Relaxed structures: RaCrS2

In RaCrS2, one S atom in 16 (6-fold site) was replaced by Cl, As or Se. All runs used one cell of 32 atoms, in which the atoms and the lattice relaxed.

Cl substituting for S (6-fold site) in RaCrS2 (P4/nmm), 1 in 16, spin-polarized, relaxed in PBEsol:
{"group": "I4mm", "cell": {"a": 9.215, "c": 18.201}, "sites": [["Cl", "2a", 0, 0, 0.323], ["Cr", "2a", 0, 0, 0.4646], ["Cr", "2a", 0, 0, 0.9573], ["Cr", "4b", 0, 0.5, 0.4575], ["Cr", "8c", 0.2499, 0.2499, 0.5425], ["Ra", "2a", 0, 0, 0.1452], ["Ra", "2a", 0, 0, 0.6527], ["Ra", "4b", 0, 0.5, 0.1523], ["Ra", "8c", 0.2448, 0.2448, 0.8487], ["S", "2a", 0, 0, 0.8268], ["S", "4b", 0, 0.5, 0.3267], ["S", "8c", 0.2487, 0.2487, 0.174], ["S", "8d", 0, 0.2498, 0.9998], ["S", "8d", 0, 0.2506, 0.4994]]}

As substituting for S (6-fold site) in RaCrS2 (P4/nmm), 1 in 16, spin-polarized, relaxed in PBEsol:
{"group": "I4mm", "cell": {"a": 9.208, "c": 18.249}, "sites": [["As", "2a", 0, 0, 0.3286], ["Cr", "2a", 0, 0, 0.459], ["Cr", "2a", 0, 0, 0.9581], ["Cr", "4b", 0, 0.5, 0.4577], ["Cr", "8c", 0.2495, 0.2495, 0.5419], ["Ra", "2a", 0, 0, 0.152], ["Ra", "2a", 0, 0, 0.6539], ["Ra", "4b", 0, 0.5, 0.1539], ["Ra", "8c", 0.2479, 0.2479, 0.8468], ["S", "2a", 0, 0, 0.8281], ["S", "4b", 0, 0.5, 0.3286], ["S", "8c", 0.2489, 0.2489, 0.671], ["S", "8d", 0, 0.2485, 0.5003], ["S", "8d", 0, 0.2504, 0]]}

Se substituting for S (6-fold site) in RaCrS2 (P4/nmm), 1 in 16, spin-polarized, relaxed in PBEsol:
{"group": "I4mm", "cell": {"a": 9.211, "c": 18.261}, "sites": [["Cr", "2a", 0, 0, 0.461], ["Cr", "2a", 0, 0, 0.957], ["Cr", "4b", 0, 0.5, 0.458], ["Cr", "8c", 0.25, 0.25, 0.0424], ["Ra", "2a", 0, 0, 0.1486], ["Ra", "2a", 0, 0, 0.6532], ["Ra", "4b", 0, 0.5, 0.1535], ["Ra", "8c", 0.2473, 0.2473, 0.8471], ["S", "2a", 0, 0, 0.8272], ["S", "4b", 0, 0.5, 0.3283], ["S", "8c", 0.25, 0.25, 0.672], ["S", "8d", 0, 0.2499, 0.9998], ["S", "8d", 0, 0.2506, 0.5008], ["Se", "2a", 0, 0, 0.3249]]}
